Relaxed structures from a DFT study of the reaction SiH3* → SiH3(g) (desorption of a radical) at a surface Si atom at a step's edge on otherwise H-covered 4H-SiC(000-1) with bilayer steps

They can include metastable forms and reference structures, such as a clean host or a free molecule. Learned potentials proposed many of the starting structures, and made any amorphous part.

A slab (C80H74Si81), relaxed in r2SCAN+rVV10 with the first 96 atoms held:
235
Lattice="12.2996 0 0 0 21.3035 0 0 0 22.5" pbc="T T F"
H 0 0 6
H 3.075 0 6
H 6.15 0 6
H 9.225 0 6
H 1.537 2.663 6
H 4.612 2.663 6
H 7.687 2.663 6
H 10.762 2.663 6
H 0 5.326 6
H 3.075 5.326 6
H 6.15 5.326 6
H 9.225 5.326 6
H 1.537 7.989 6
H 4.612 7.989 6
H 7.687 7.989 6
H 10.762 7.989 6
H 0 10.652 6
H 3.075 10.652 6
H 6.15 10.652 6
H 9.225 10.652 6
H 1.537 13.315 6
H 4.612 13.315 6
H 7.687 13.315 6
H 10.762 13.315 6
H 0 15.978 6
H 3.075 15.978 6
H 6.15 15.978 6
H 9.225 15.978 6
H 1.537 18.641 6
H 4.612 18.641 6
H 7.687 18.641 6
H 10.762 18.641 6
Si 0 0 7.49
Si 3.075 0 7.49
Si 6.15 0 7.49
Si 9.225 0 7.49
Si 1.537 2.663 7.49
Si 4.612 2.663 7.49
Si 7.687 2.663 7.49
Si 10.762 2.663 7.49
Si 0 5.326 7.49
Si 3.075 5.326 7.49
Si 6.15 5.326 7.49
Si 9.225 5.326 7.49
Si 1.537 7.989 7.49
Si 4.612 7.989 7.49
Si 7.687 7.989 7.49
Si 10.762 7.989 7.49
Si 0 10.652 7.49
Si 3.075 10.652 7.49
Si 6.15 10.652 7.49
Si 9.225 10.652 7.49
Si 1.537 13.315 7.49
Si 4.612 13.315 7.49
Si 7.687 13.315 7.49
Si 10.762 13.315 7.49
Si 0 15.978 7.49
Si 3.075 15.978 7.49
Si 6.15 15.978 7.49
Si 9.225 15.978 7.49
Si 1.537 18.641 7.49
Si 4.612 18.641 7.49
Si 7.687 18.641 7.49
Si 10.762 18.641 7.49
C 0 1.775 8.117
C 3.075 1.775 8.117
C 6.15 1.775 8.117
C 9.225 1.775 8.117
C 1.537 4.438 8.117
C 4.612 4.438 8.117
C 7.687 4.438 8.117
C 10.762 4.438 8.117
C 0 7.101 8.117
C 3.075 7.101 8.117
C 6.15 7.101 8.117
C 9.225 7.101 8.117
C 1.537 9.764 8.117
C 4.612 9.764 8.117
C 7.687 9.764 8.117
C 10.762 9.764 8.117
C 0 12.427 8.117
C 3.075 12.427 8.117
C 6.15 12.427 8.117
C 9.225 12.427 8.117
C 1.537 15.09 8.117
C 4.612 15.09 8.117
C 7.687 15.09 8.117
C 10.762 15.09 8.117
C 0 17.753 8.117
C 3.075 17.753 8.117
C 6.15 17.753 8.117
C 9.225 17.753 8.117
C 1.537 20.416 8.117
C 4.612 20.416 8.117
C 7.687 20.416 8.117
C 10.762 20.416 8.117
Si 0 1.779 10.002
Si 3.075 1.779 10.002
Si 6.15 1.779 10.003
Si 9.225 1.779 10.002
Si 1.537 4.441 9.999
Si 4.611 4.439 9.997
Si 7.688 4.439 9.997
Si 10.762 4.441 9.999
Si 0 7.104 10
Si 3.073 7.105 9.997
Si 6.15 7.099 9.999
Si 9.227 7.104 9.997
Si 1.536 9.763 9.999
Si 4.613 9.758 10.006
Si 7.687 9.758 10.006
Si 10.763 9.763 9.999
Si 0 12.424 9.998
Si 3.075 12.422 9.999
Si 6.15 12.422 9.998
Si 9.224 12.422 9.999
Si 1.538 15.09 10.008
Si 4.612 15.089 10.008
Si 7.687 15.089 10.008
Si 10.762 15.09 10.008
Si 0 17.747 10.014
Si 3.075 17.747 10.014
Si 6.15 17.747 10.014
Si 9.225 17.747 10.014
Si 1.537 20.423 9.986
Si 4.612 20.423 9.986
Si 7.687 20.423 9.986
Si 10.762 20.423 9.986
C 1.537 0.889 10.591
C 4.612 0.889 10.591
C 7.687 0.889 10.591
C 10.762 0.889 10.591
C 0 3.555 10.591
C 3.074 3.555 10.591
C 6.15 3.556 10.591
C 9.225 3.555 10.591
C 1.537 6.217 10.582
C 4.609 6.215 10.575
C 7.691 6.215 10.575
C 10.762 6.217 10.583
C 0 8.875 10.632
C 3.073 8.875 10.63
C 9.226 8.875 10.63
C 1.537 11.535 10.63
C 4.613 11.532 10.63
C 7.686 11.532 10.63
C 10.762 11.535 10.63
C 0 14.196 10.628
C 3.075 14.195 10.628
C 6.15 14.195 10.628
C 9.224 14.195 10.628
C 0 19.537 10.567
C 3.075 19.537 10.567
C 6.15 19.537 10.567
C 9.225 19.537 10.567
C 6.15 8.861 10.653
C 1.538 16.867 10.663
C 4.612 16.867 10.663
C 7.687 16.867 10.663
C 10.762 16.867 10.663
H 1.537 0.883 11.692
H 4.612 0.884 11.692
H 7.688 0.884 11.692
H 10.762 0.883 11.692
H 0 3.559 11.693
H 3.077 3.559 11.693
H 6.15 3.561 11.693
H 9.223 3.559 11.693
H 1.539 6.201 11.682
H 4.588 6.192 11.672
H 7.712 6.192 11.672
H 10.761 6.201 11.682
H 0 19.585 11.661
H 3.075 19.584 11.661
H 6.15 19.585 11.661
H 9.225 19.585 11.661
Si 0 8.874 12.512
Si 3.067 8.876 12.51
Si 6.15 8.854 12.548
Si 9.233 8.876 12.51
Si 1.536 11.523 12.52
Si 4.612 11.522 12.519
Si 7.688 11.522 12.519
Si 10.763 11.523 12.52
Si 0 14.179 12.517
Si 3.075 14.178 12.516
Si 6.15 14.176 12.517
Si 9.225 14.178 12.517
Si 1.538 16.847 12.564
Si 4.613 16.846 12.564
Si 7.687 16.846 12.564
Si 10.762 16.847 12.564
H 0 7.473 13.04
H 3.056 7.476 13.032
H 9.244 7.476 13.032
C 1.534 9.745 13.12
C 4.603 9.744 13.125
C 7.696 9.744 13.125
C 10.765 9.745 13.12
C 0 12.405 13.117
C 3.075 12.403 13.116
C 6.15 12.4 13.117
C 9.225 12.403 13.116
C 1.538 15.054 13.115
C 4.613 15.053 13.115
C 7.687 15.053 13.115
C 10.762 15.054 13.115
C 0 17.605 13.313
C 3.075 17.604 13.313
C 6.15 17.604 13.313
C 9.224 17.604 13.313
H 0 18.695 13.302
H 3.076 18.695 13.302
H 6.15 18.694 13.302
H 9.224 18.695 13.301
H 4.961 5.994 13.796
H 7.344 6.002 13.802
Si 6.149 6.884 13.884
H 1.536 9.744 14.219
H 10.763 9.744 14.219
H 4.586 9.754 14.225
H 7.714 9.754 14.225
H 0 12.411 14.217
H 3.075 12.41 14.217
H 6.15 12.407 14.217
H 9.224 12.41 14.217
H 1.538 15.042 14.215
H 4.612 15.041 14.216
H 7.687 15.041 14.216
H 10.762 15.042 14.215
H 0 17.303 14.369
H 3.075 17.303 14.369
H 6.15 17.303 14.369
H 9.225 17.303 14.369
H 6.144 7.454 15.267
